Relaxed structures: phosphorene on GeSe

In the stack, the two sheets are strained by up to about 3% to share a cell.

The stack (Ge18P40Se18), relaxed in r2SCAN+rVV10:
76
Lattice="11.3149 0 0 3.8491 13.5412 0 0 0 22.0181" pbc="T T F"
Ge 1.895 1.991 6.986
Ge 5.665 1.999 6.992
Ge 9.436 1.992 6.985
Ge 1.916 6.518 7.007
Ge 5.693 6.505 7.003
Ge 9.462 6.518 7.01
Ge 5.718 11.033 6.997
Ge 9.492 11.022 6.989
Ge 13.263 11.028 6.994
Se 3.777 0.267 7.1
Se 7.548 0.266 7.102
Se 11.321 0.261 7.081
Se 3.804 4.779 7.111
Se 7.577 4.782 7.118
Se 11.347 4.785 7.126
Se 3.831 9.299 7.116
Se 7.602 9.294 7.111
Se 11.374 9.292 7.101
Se 1.898 2.498 9.469
Se 5.683 2.505 9.471
Se 9.447 2.504 9.465
Se 5.697 7.025 9.487
Se 9.472 7.027 9.49
Se 13.247 7.034 9.489
Se 9.493 11.543 9.467
Se 13.262 11.543 9.473
Se 5.732 11.552 9.474
Ge 3.795 4.24 9.583
Ge 11.34 4.239 9.603
Ge 7.57 4.251 9.603
Ge 3.823 8.77 9.605
Ge 7.597 8.762 9.593
Ge 11.356 8.781 9.596
Ge 3.835 13.295 9.569
Ge 7.617 13.291 9.586
Ge 11.386 13.276 9.582
P 2.793 0.428 12.936
P 8.459 0.419 12.921
P 8.213 2.622 12.92
P 4.693 3.141 12.949
P 10.366 3.132 12.939
P 4.447 5.342 12.937
P 10.109 5.33 12.93
P 6.599 5.843 12.929
P 12.263 5.825 12.928
P 6.347 8.044 12.938
P 12.015 8.025 12.934
P 2.847 8.549 12.938
P 8.497 8.555 12.929
P 13.91 10.748 12.947
P 8.253 10.756 12.923
P 4.745 11.248 12.947
P 10.41 11.255 12.934
P 4.498 13.449 12.948
P 10.154 13.456 12.926
P 2.546 2.631 12.951
P 5.628 0.425 15.01
P 11.277 0.424 15.025
P 5.387 2.624 15.022
P 11.038 2.623 15.023
P 1.869 3.131 15.033
P 7.532 3.134 15.005
P 1.624 5.329 15.016
P 7.285 5.33 15.01
P 3.77 5.841 15.02
P 9.429 5.842 15.011
P 3.527 8.038 15.019
P 9.184 8.038 15.012
P 5.673 8.549 15.021
P 11.326 8.549 15.012
P 5.431 10.748 15.025
P 11.082 10.747 15.019
P 7.578 11.257 15.008
P 13.228 11.257 15.027
P 7.333 13.454 15.013
P 12.983 13.454 15.012
